Relaxed point defects in Sr2NiMoO6 (I4/m)

Each is one defect in a periodic cell, named by the atoms that it adds and removes. Nearby atoms may have rearranged, and its site needn't be the most stable one. Unless it was free, the lattice is the bulk crystal's, which may come from another functional.

One O vacancy (Mo8Ni8O47Sr16), relaxed in r2SCAN+U:
79
Lattice="-11.0817 0 0 0 11.0817 0 5.5408 -5.5408 -7.9482" pbc="T T T"
O -4.286 -1.584 -7.881
O 1.207 -1.628 -7.864
O 3.916 -1.251 -7.908
Ni -0.017 -0.014 -7.929
Mo 2.782 2.776 -7.929
O -4.241 3.959 -7.857
O 1.299 3.977 -7.898
O 4.043 4.349 -7.853
O -4.015 -4.264 -7.764
O 1.566 1.229 -7.844
O 2.75 -2.864 -6.093
O -2.569 -2.688 -6.092
O -2.656 2.56 -6.102
Sr 0.014 2.72 -6.058
Sr -5.617 -2.713 -6.002
Sr -2.814 -0.025 -6.028
Sr 2.762 0.051 -5.958
Sr -5.587 2.722 -5.958
O 2.878 2.727 -5.984
Sr 2.644 5.5 -6.024
Sr -2.679 5.6 -5.994
Sr 0.012 -2.767 -5.931
O -0.233 -0.006 -5.913
O -5.605 0.092 -5.918
O -0.002 5.647 -5.932
O -4.172 4.335 -4.544
O -4.361 6.996 -4.342
O -7.004 6.627 -4.234
O -4.063 -1.193 -4.111
O 1.467 -1.196 -4.134
O 1.144 1.482 -4.118
O -1.226 4.054 -4.109
O 1.454 4.33 -4.062
Ni -2.785 -2.781 -4.033
Ni 2.775 -2.792 -4.044
O -6.73 -1.515 -4.031
Mo -5.55 -0.008 -4.001
Mo -0.03 -0.002 -4.017
O -4.372 1.486 -3.961
Ni -2.814 2.778 -4.05
Ni 2.752 2.758 -3.987
Mo -0.024 5.522 -4.011
O -1.193 -1.499 -3.887
O -7.054 1.149 -3.884
O -6.707 3.994 -3.927
O -1.482 6.732 -3.936
O 1.193 7.006 -3.942
O -1.514 1.184 -3.825
Mo -5.494 5.51 -3.777
O -5.494 -0.104 -2.086
O 0.18 -0.015 -2.098
Sr -0.053 2.757 -2.078
O -0.001 5.42 -2.091
Sr -8.396 5.544 -2.095
Sr -2.776 -0.105 -2.004
Sr -8.311 -0.033 -1.996
Sr -5.56 2.679 -1.973
O -2.861 2.983 -1.967
O -5.256 5.546 -2.022
O -2.916 8.319 -1.997
Sr 0.016 8.331 -2.002
O -8.359 8.374 -1.975
Sr -5.475 8.38 -2.009
O -8.525 2.684 -1.935
Sr -2.647 5.659 -1.88
Ni 0.005 0.005 -0.155
O -7.161 4.261 -0.246
O -6.798 7.114 -0.211
O -3.953 1.267 -0.146
O -6.866 1.552 -0.127
O -1.278 1.609 -0.122
O -9.494 6.796 -0.103
O -1.259 7.143 -0.142
Ni -5.545 -0.004 -0.04
Mo -8.343 2.775 -0.034
Mo -2.808 2.788 -0.049
Ni -0.01 5.541 -0.027
Mo -8.301 8.285 -0.039
O -7.11 9.778 -0.006
